Relaxed structures from a DFT study of interstitial H at the 1/2⟨110⟩ 60° dislocation in Rh (Fm-3m)

They can include metastable forms and reference structures, such as a clean host or a free molecule. Learned potentials proposed many of the starting structures, and made any amorphous part.

The defect in the dipole's cell (HRh630), relaxed in PBEsol with the first 420 atoms held:
631
Lattice="40.6923 0 -0.6684 1.2043 26.2167 0.6924 0 0 8.0214" pbc="T T T"
Rh 39.639 9.877 -0.299
Rh 22.783 5.244 -0.15
Rh 38.204 7.618 -0.202
Rh 35.098 9.699 -0.171
Rh 36.579 11.949 -0.233
Rh 33.527 14.043 -0.163
Rh 33.828 0.95 -0.06
Rh 30.61 3.037 -0.112
Rh 35.337 3.162 -0.056
Rh 27.461 5.187 -0.125
Rh 32.133 5.243 -0.098
Rh 36.815 5.379 -0.078
Rh 24.398 7.395 -0.107
Rh 29.011 7.377 -0.102
Rh 19.806 7.525 -0.113
Rh 33.62 7.463 -0.122
Rh 30.534 9.587 -0.102
Rh 32.038 11.811 -0.119
Rh 38.6 1.124 0.007
Rh 40.088 3.338 0.003
Rh 2.021 7.829 0.24
Rh 33.509 24.956 0.602
Rh 0.868 5.543 0.703
Rh 35.343 20.712 0.672
Rh 36.815 22.917 0.705
Rh 38.303 25.131 0.701
Rh 2.701 1.299 0.774
Rh 40.088 20.876 0.786
Rh 41.566 23.092 0.764
Rh 7.524 1.367 0.937
Rh 4.237 3.482 0.891
Rh 40.325 14.306 0.942
Rh 38.699 18.637 0.91
Rh 12.33 1.321 1.006
Rh 9.119 3.534 1.036
Rh 40.47 7.722 1.049
Rh 38.845 12.043 1.031
Rh 37.264 16.377 1.008
Rh 13.991 3.427 1.091
Rh 5.761 5.64 1.101
Rh 37.373 9.78 1.11
Rh 35.793 14.118 1.095
Rh 31.446 0.884 1.229
Rh 28.246 3.013 1.191
Rh 25.124 5.201 1.198
Rh 29.797 5.202 1.227
Rh 20.435 5.313 1.179
Rh 34.471 5.305 1.249
Rh 15.682 5.508 1.171
Rh 10.679 5.668 1.161
Rh 22.096 7.448 1.227
Rh 26.704 7.371 1.234
Rh 31.317 7.41 1.23
Rh 35.918 7.533 1.186
Rh 17.535 7.624 1.223
Rh 13.092 7.872 1.235
Rh 32.817 9.634 1.207
Rh 34.31 11.87 1.167
Rh 36.211 1.033 1.312
Rh 32.972 3.09 1.255
Rh 37.709 3.246 1.306
Rh 39.172 5.462 1.281
Rh 8.712 7.89 1.279
Rh 28.251 9.561 1.252
Rh 19.139 9.757 1.275
Rh 14.644 9.988 1.295
Rh 10.167 10.113 1.344
Rh 16.198 12.118 1.341
Rh 4.257 7.856 1.431
Rh 5.706 10.07 1.444
Rh 7.198 12.293 1.428
Rh 11.697 12.292 1.371
Rh 13.247 14.443 1.402
Rh 8.709 14.504 1.432
Rh 2.382 25.305 1.436
Rh 2.685 12.212 1.54
Rh 4.172 14.444 1.496
Rh 1.112 16.556 1.548
Rh 5.676 16.668 1.478
Rh 10.244 16.691 1.451
Rh 2.59 18.792 1.498
Rh 7.199 18.879 1.478
Rh 11.812 18.861 1.483
Rh 4.077 21.012 1.474
Rh 8.749 21.069 1.501
Rh 5.6 23.218 1.488
Rh 7.151 25.407 1.544
Rh 1.209 9.975 1.613
Rh 10.326 23.24 1.551
Rh 11.919 25.398 1.622
Rh 34.413 22.821 1.972
Rh 35.906 25.035 1.999
Rh 0.304 1.219 2.051
Rh 1.797 3.434 2.077
Rh 37.731 20.793 2.1
Rh 39.194 23.009 2.075
Rh 40.692 25.222 2.07
Rh 5.11 1.342 2.204
Rh 40.986 18.722 2.196
Rh 9.931 1.367 2.315
Rh 6.673 3.512 2.323
Rh 3.327 5.594 2.303
Rh 41.111 12.137 2.288
Rh 39.531 16.474 2.272
Rh 36.434 18.532 2.334
Rh 14.732 1.227 2.363
Rh 16.392 3.313 2.441
Rh 11.568 3.517 2.406
Rh 39.639 9.877 2.374
Rh 36.579 11.949 2.441
Rh 38.059 14.212 2.351
Rh 35.003 16.28 2.438
Rh 22.783 5.244 2.524
Rh 27.461 5.187 2.549
Rh 18.073 5.403 2.511
Rh 13.223 5.612 2.504
Rh 8.193 5.663 2.482
Rh 38.204 7.618 2.472
Rh 35.098 9.699 2.502
Rh 33.527 14.043 2.511
Rh 33.828 0.95 2.613
Rh 30.61 3.037 2.562
Rh 35.337 3.162 2.617
Rh 32.133 5.243 2.576
Rh 36.815 5.379 2.596
Rh 24.398 7.395 2.567
Rh 29.011 7.377 2.572
Rh 19.806 7.525 2.561
Rh 33.62 7.463 2.552
Rh 15.296 7.746 2.563
Rh 10.905 7.923 2.589
Rh 30.534 9.587 2.572
Rh 16.886 9.868 2.619
Rh 32.038 11.811 2.554
Rh 38.6 1.124 2.681
Rh 40.088 3.338 2.677
Rh 6.492 7.859 2.666
Rh 7.936 10.096 2.723
Rh 12.404 10.082 2.652
Rh 13.949 12.223 2.691
Rh 9.446 12.31 2.731
Rh 4.946 12.263 2.812
Rh 6.442 14.485 2.795
Rh 10.978 14.492 2.751
Rh 3.393 16.621 2.843
Rh 7.96 16.694 2.798
Rh 12.528 16.655 2.783
Rh 4.893 18.845 2.82
Rh 9.506 18.885 2.816
Rh 1.739 20.95 2.801
Rh 6.413 21.054 2.822
Rh 3.238 23.165 2.794
Rh 4.764 25.371 2.82
Rh 2.021 7.829 2.913
Rh 3.464 10.04 2.855
Rh 1.901 14.385 2.884
Rh 11.086 21.055 2.852
Rh 7.963 23.243 2.859
Rh 12.687 23.206 2.908
Rh 9.538 25.418 2.928
Rh 14.3 25.339 2.979
Rh 35.343 20.712 3.346
Rh 33.509 24.956 3.276
Rh 2.701 1.299 3.447
Rh 0.868 5.543 3.376
Rh 36.815 22.917 3.379
Rh 41.566 23.092 3.438
Rh 38.303 25.131 3.375
Rh 40.088 20.876 3.459
Rh 7.524 1.367 3.611
Rh 4.237 3.482 3.565
Rh 40.325 14.306 3.616
Rh 38.699 18.637 3.584
Rh 12.33 1.321 3.679
Rh 9.119 3.534 3.71
Rh 40.47 7.722 3.722
Rh 38.845 12.043 3.705
Rh 37.264 16.377 3.682
Rh 13.991 3.427 3.765
Rh 15.682 5.508 3.845
Rh 5.761 5.64 3.775
Rh 10.679 5.668 3.835
Rh 37.373 9.78 3.784
Rh 34.31 11.87 3.84
Rh 35.793 14.118 3.769
Rh 31.446 0.884 3.903
Rh 28.247 3.013 3.864
Rh 32.972 3.09 3.929
Rh 25.124 5.201 3.871
Rh 29.797 5.202 3.901
Rh 20.435 5.313 3.852
Rh 34.471 5.305 3.923
Rh 22.096 7.448 3.901
Rh 26.704 7.371 3.908
Rh 31.317 7.41 3.904
Rh 35.918 7.533 3.86
Rh 17.535 7.624 3.897
Rh 13.092 7.872 3.909
Rh 28.251 9.561 3.926
Rh 32.817 9.634 3.881
Rh 19.139 9.757 3.949
Rh 36.211 1.033 3.985
Rh 37.709 3.246 3.98
Rh 39.172 5.462 3.955
Rh 8.712 7.89 3.953
Rh 14.644 9.988 3.969
Rh 10.167 10.113 4.018
Rh 16.198 12.118 4.015
Rh 11.697 12.292 4.044
Rh 4.257 7.856 4.105
Rh 5.706 10.07 4.117
Rh 7.198 12.293 4.102
Rh 13.247 14.443 4.076
Rh 8.709 14.504 4.106
Rh 10.244 16.691 4.125
Rh 4.077 21.012 4.148
Rh 2.382 25.305 4.11
Rh 2.685 12.212 4.213
Rh 4.172 14.444 4.17
Rh 1.112 16.556 4.222
Rh 5.676 16.668 4.152
Rh 2.59 18.792 4.172
Rh 7.199 18.879 4.152
Rh 11.812 18.861 4.156
Rh 8.749 21.069 4.175
Rh 5.6 23.218 4.161
Rh 10.326 23.24 4.225
Rh 7.151 25.407 4.217
Rh 1.209 9.975 4.286
Rh 11.919 25.398 4.295
Rh 34.413 22.821 4.646
Rh 0.304 1.219 4.725
Rh 39.194 23.009 4.749
Rh 35.906 25.035 4.672
Rh 40.692 25.222 4.744
Rh 1.797 3.434 4.751
Rh 37.731 20.793 4.774
Rh 5.11 1.342 4.877
Rh 39.531 16.474 4.946
Rh 40.986 18.722 4.87
Rh 14.732 1.227 5.036
Rh 9.931 1.367 4.989
Rh 6.672 3.512 4.996
Rh 3.327 5.594 4.977
Rh 39.639 9.877 5.048
Rh 41.111 12.137 4.962
Rh 38.059 14.212 5.025
Rh 36.434 18.532 5.008
Rh 16.392 3.313 5.115
Rh 11.568 3.517 5.079
Rh 38.204 7.618 5.146
Rh 36.579 11.949 5.114
Rh 35.003 16.28 5.112
Rh 30.61 3.037 5.236
Rh 22.783 5.244 5.198
Rh 27.461 5.187 5.223
Rh 32.133 5.243 5.25
Rh 18.073 5.403 5.184
Rh 13.223 5.612 5.177
Rh 8.193 5.663 5.156
Rh 24.398 7.395 5.241
Rh 29.011 7.377 5.246
Rh 19.806 7.525 5.234
Rh 33.62 7.463 5.226
Rh 15.296 7.746 5.237
Rh 30.534 9.587 5.246
Rh 35.098 9.699 5.176
Rh 32.038 11.811 5.228
Rh 33.527 14.043 5.185
Rh 33.828 0.95 5.287
Rh 35.337 3.162 5.291
Rh 40.088 3.338 5.35
Rh 36.815 5.379 5.27
Rh 6.492 7.859 5.34
Rh 10.905 7.923 5.263
Rh 16.886 9.868 5.293
Rh 12.404 10.082 5.325
Rh 38.6 1.124 5.354
Rh 7.936 10.096 5.397
Rh 13.949 12.223 5.365
Rh 9.446 12.31 5.404
Rh 10.978 14.492 5.425
Rh 3.464 10.04 5.529
Rh 4.946 12.263 5.486
Rh 6.442 14.485 5.469
Rh 3.393 16.621 5.517
Rh 7.96 16.694 5.472
Rh 12.528 16.655 5.456
Rh 4.893 18.845 5.494
Rh 9.506 18.885 5.49
Rh 1.739 20.95 5.475
Rh 6.413 21.054 5.496
Rh 11.086 21.055 5.526
Rh 3.238 23.165 5.468
Rh 7.963 23.243 5.533
Rh 4.764 25.371 5.494
Rh 2.021 7.829 5.587
Rh 1.901 14.385 5.557
Rh 12.687 23.206 5.582
Rh 9.538 25.418 5.602
Rh 14.3 25.339 5.653
Rh 33.509 24.956 5.95
Rh 0.868 5.543 6.05
Rh 35.343 20.712 6.02
Rh 38.303 25.131 6.049
Rh 2.701 1.299 6.121
Rh 40.088 20.876 6.133
Rh 36.815 22.917 6.052
Rh 41.566 23.092 6.112
Rh 4.237 3.482 6.239
Rh 7.524 1.367 6.284
Rh 40.325 14.306 6.29
Rh 38.699 18.637 6.258
Rh 12.33 1.321 6.353
Rh 13.991 3.427 6.438
Rh 9.119 3.534 6.383
Rh 5.761 5.64 6.449
Rh 40.47 7.722 6.396
Rh 38.845 12.043 6.378
Rh 35.793 14.118 6.442
Rh 37.264 16.377 6.356
Rh 28.247 3.013 6.538
Rh 25.124 5.201 6.545
Rh 20.435 5.313 6.526
Rh 15.682 5.508 6.518
Rh 10.679 5.668 6.509
Rh 35.918 7.533 6.533
Rh 37.373 9.78 6.457
Rh 34.31 11.87 6.514
Rh 31.446 0.884 6.576
Rh 32.972 3.09 6.603
Rh 29.797 5.202 6.575
Rh 34.471 5.305 6.596
Rh 39.172 5.462 6.629
Rh 22.096 7.448 6.574
Rh 26.704 7.371 6.581
Rh 31.317 7.41 6.577
Rh 17.535 7.624 6.571
Rh 8.712 7.89 6.627
Rh 13.092 7.872 6.583
Rh 28.251 9.561 6.599
Rh 32.817 9.634 6.554
Rh 19.139 9.757 6.622
Rh 14.644 9.988 6.643
Rh 36.211 1.033 6.659
Rh 37.709 3.246 6.654
Rh 10.167 10.113 6.691
Rh 16.198 12.118 6.689
Rh 11.697 12.292 6.718
Rh 4.257 7.856 6.778
Rh 5.706 10.071 6.791
Rh 7.198 12.293 6.775
Rh 4.172 14.444 6.843
Rh 13.247 14.443 6.75
Rh 8.709 14.504 6.78
Rh 5.676 16.668 6.826
Rh 10.244 16.691 6.799
Rh 2.59 18.792 6.846
Rh 7.199 18.879 6.826
Rh 11.812 18.861 6.83
Rh 4.077 21.012 6.821
Rh 8.749 21.069 6.848
Rh 5.6 23.218 6.835
Rh 2.382 25.305 6.784
Rh 2.685 12.212 6.887
Rh 1.112 16.556 6.895
Rh 10.326 23.24 6.898
Rh 7.151 25.407 6.891
Rh 1.209 9.975 6.96
Rh 11.919 25.398 6.969
Rh 34.413 22.821 7.319
Rh 35.906 25.035 7.346
Rh 0.304 1.219 7.398
Rh 1.797 3.434 7.424
Rh 37.731 20.793 7.447
Rh 39.194 23.009 7.422
Rh 40.692 25.222 7.417
Rh 40.986 18.722 7.544
Rh 5.11 1.342 7.551
Rh 41.111 12.137 7.635
Rh 39.531 16.474 7.62
Rh 14.732 1.227 7.71
Rh 9.931 1.367 7.662
Rh 6.672 3.512 7.67
Rh 3.327 5.594 7.651
Rh 38.059 14.212 7.698
Rh 36.434 18.532 7.681
Rh 16.392 3.313 7.788
Rh 11.568 3.517 7.753
Rh 8.193 5.663 7.829
Rh 35.003 16.28 7.785
Rh 18.073 5.403 7.858
Rh 13.223 5.612 7.851
Rh 15.296 7.746 7.911
Rh 10.905 7.924 7.936
Rh 6.492 7.859 8.014
Rh 16.886 9.868 7.967
Rh 12.404 10.082 7.999
Rh 13.949 12.223 8.038
Rh 7.936 10.096 8.07
Rh 9.446 12.31 8.078
Rh 6.442 14.485 8.143
Rh 10.978 14.492 8.1
Rh 7.96 16.694 8.146
Rh 12.528 16.655 8.131
Rh 1.739 20.95 8.149
Rh 3.238 23.165 8.142
Rh 3.464 10.04 8.202
Rh 4.946 12.263 8.16
Rh 1.901 14.385 8.232
Rh 3.393 16.621 8.191
Rh 4.893 18.845 8.168
Rh 9.506 18.885 8.164
Rh 6.413 21.054 8.171
Rh 11.086 21.055 8.2
Rh 7.963 23.243 8.207
Rh 4.764 25.371 8.168
Rh 12.687 23.206 8.256
Rh 14.3 25.339 8.327
Rh 9.538 25.418 8.276
Rh 19.522 1.011 -0.282
Rh 29.06 0.849 -0.165
Rh 24.291 0.854 -0.242
Rh 25.885 3.015 -0.174
Rh 21.157 3.114 -0.209
Rh 25.967 9.563 -0.076
Rh 21.406 9.666 -0.066
Rh 27.502 11.749 -0.056
Rh 29.014 13.96 -0.051
Rh 22.964 11.81 -0.026
Rh 24.514 13.957 0.007
Rh 26.044 16.137 0.033
Rh 23.123 18.374 0.144
Rh 27.502 18.366 0.098
Rh 25.545 20.583 0.228
Rh 30.46 20.614 0.284
Rh 22.212 22.833 0.291
Rh 27.099 22.718 0.35
Rh 23.881 24.927 0.374
Rh 28.689 24.889 0.447
Rh 31.979 22.773 0.493
Rh 17.129 1.119 1.041
Rh 26.673 0.836 1.125
Rh 21.911 0.912 1.074
Rh 23.523 3.048 1.143
Rh 18.78 3.207 1.115
Rh 34.191 18.425 1.136
Rh 31.266 13.99 1.238
Rh 32.747 16.213 1.195
Rh 23.684 9.599 1.267
Rh 25.234 11.759 1.298
Rh 29.769 11.77 1.255
Rh 20.7 11.895 1.32
Rh 26.765 13.944 1.32
Rh 28.275 16.157 1.327
Rh 22.261 14.03 1.359
Rh 17.764 14.254 1.384
Rh 23.807 16.165 1.399
Rh 19.324 16.388 1.431
Rh 14.804 16.589 1.443
Rh 29.721 18.392 1.382
Rh 25.308 18.325 1.461
Rh 20.915 18.512 1.487
Rh 16.402 18.731 1.49
Rh 22.979 20.64 1.548
Rh 18.123 20.854 1.541
Rh 13.423 21.012 1.527
Rh 28.031 20.59 1.574
Rh 19.809 22.948 1.61
Rh 15.051 23.141 1.587
Rh 24.643 22.729 1.651
Rh 29.545 22.744 1.737
Rh 26.282 24.883 1.742
Rh 21.473 25.034 1.688
Rh 16.685 25.249 1.659
Rh 32.895 20.66 1.757
Rh 31.102 24.913 1.852
Rh 24.291 0.854 2.432
Rh 19.522 1.011 2.393
Rh 29.059 0.849 2.508
Rh 25.884 3.015 2.5
Rh 21.157 3.114 2.465
Rh 25.967 9.563 2.598
Rh 21.406 9.666 2.607
Rh 27.502 11.749 2.618
Rh 22.964 11.81 2.647
Rh 29.014 13.96 2.622
Rh 30.506 16.182 2.606
Rh 31.956 18.396 2.617
Rh 18.446 12.001 2.667
Rh 24.513 13.958 2.68
Rh 20.012 14.138 2.709
Rh 15.51 14.36 2.73
Rh 26.045 16.136 2.707
Rh 21.565 16.265 2.755
Rh 17.071 16.499 2.775
Rh 23.121 18.374 2.811
Rh 27.502 18.364 2.77
Rh 18.673 18.631 2.827
Rh 14.112 18.808 2.824
Rh 25.543 20.578 2.883
Rh 20.497 20.75 2.876
Rh 15.766 20.943 2.872
Rh 17.424 23.052 2.936
Rh 30.463 20.613 2.955
Rh 27.096 22.715 3.025
Rh 22.212 22.836 2.958
Rh 19.076 25.143 3.01
Rh 23.882 24.926 3.051
Rh 28.688 24.888 3.12
Rh 31.981 22.773 3.166
Rh 21.911 0.914 3.747
Rh 17.129 1.118 3.715
Rh 26.671 0.836 3.799
Rh 23.523 3.048 3.817
Rh 18.78 3.206 3.789
Rh 34.191 18.426 3.81
Rh 23.683 9.599 3.94
Rh 29.769 11.77 3.928
Rh 31.266 13.991 3.911
Rh 32.747 16.213 3.869
Rh 25.234 11.76 3.972
Rh 20.7 11.894 3.994
Rh 26.765 13.942 3.994
Rh 22.26 14.028 4.033
Rh 28.275 16.156 4.001
Rh 17.763 14.253 4.057
Rh 23.806 16.163 4.071
Rh 19.323 16.387 4.104
Rh 14.805 16.589 4.116
Rh 25.311 18.319 4.129
Rh 29.723 18.391 4.055
Rh 20.914 18.513 4.16
Rh 16.402 18.731 4.163
Rh 22.893 20.642 4.187
Rh 28.055 20.591 4.244
Rh 18.123 20.854 4.214
Rh 13.423 21.012 4.201
Rh 24.645 22.724 4.327
Rh 19.81 22.948 4.283
Rh 15.051 23.141 4.261
Rh 16.685 25.248 4.333
Rh 32.89 20.66 4.43
Rh 29.556 22.749 4.41
Rh 26.28 24.883 4.416
Rh 21.475 25.031 4.361
Rh 31.106 24.916 4.525
Rh 24.29 0.854 5.106
Rh 19.523 1.009 5.066
Rh 21.157 3.114 5.139
Rh 29.062 0.852 5.182
Rh 25.885 3.015 5.174
Rh 25.967 9.563 5.272
Rh 21.406 9.666 5.281
Rh 27.502 11.749 5.292
Rh 22.964 11.81 5.321
Rh 18.445 12.001 5.341
Rh 29.014 13.96 5.296
Rh 30.506 16.181 5.28
Rh 31.956 18.395 5.29
Rh 24.514 13.958 5.354
Rh 20.01 14.134 5.383
Rh 15.51 14.36 5.404
Rh 26.044 16.136 5.381
Rh 21.561 16.255 5.429
Rh 17.071 16.499 5.449
Rh 27.504 18.366 5.444
Rh 23.113 18.345 5.485
Rh 18.673 18.632 5.501
Rh 14.112 18.808 5.498
Rh 15.769 20.943 5.546
H 23.954 20.087 5.561
Rh 25.679 20.583 5.566
Rh 30.465 20.614 5.631
Rh 20.49 20.751 5.555
Rh 22.213 22.836 5.633
Rh 17.425 23.052 5.61
Rh 27.129 22.741 5.703
Rh 23.88 24.927 5.723
Rh 19.076 25.142 5.684
Rh 31.981 22.774 5.84
Rh 28.701 24.898 5.795
Rh 21.91 0.914 6.421
Rh 17.129 1.118 6.389
Rh 26.673 0.837 6.473
Rh 23.523 3.048 6.491
Rh 18.78 3.207 6.463
Rh 32.747 16.213 6.543
Rh 34.191 18.426 6.484
Rh 23.683 9.599 6.615
Rh 25.234 11.76 6.646
Rh 29.769 11.77 6.602
Rh 31.266 13.991 6.585
Rh 20.7 11.894 6.668
Rh 26.765 13.942 6.668
Rh 22.261 14.028 6.707
Rh 17.764 14.253 6.732
Rh 23.806 16.162 6.749
Rh 28.275 16.157 6.675
Rh 29.723 18.391 6.73
Rh 19.323 16.388 6.779
Rh 14.804 16.589 6.79
Rh 25.311 18.323 6.813
Rh 20.914 18.513 6.837
Rh 16.402 18.731 6.837
Rh 28.049 20.594 6.925
Rh 22.898 20.651 6.934
Rh 18.123 20.854 6.889
Rh 13.424 21.011 6.874
Rh 15.051 23.141 6.934
Rh 24.645 22.732 6.997
Rh 19.81 22.947 6.958
Rh 21.475 25.031 7.038
Rh 16.685 25.248 7.007
Rh 32.889 20.66 7.104
Rh 29.552 22.749 7.086
Rh 26.283 24.884 7.089
Rh 31.105 24.915 7.2
Rh 18.446 12.001 8.014
Rh 30.506 16.182 7.954
Rh 31.956 18.395 7.965
Rh 20.012 14.138 8.057
Rh 15.51 14.36 8.078
Rh 21.565 16.266 8.103
Rh 17.071 16.499 8.123
Rh 18.673 18.631 8.175
Rh 14.112 18.808 8.171
Rh 20.497 20.75 8.234
Rh 15.766 20.943 8.22
Rh 17.424 23.052 8.284
Rh 19.076 25.143 8.358
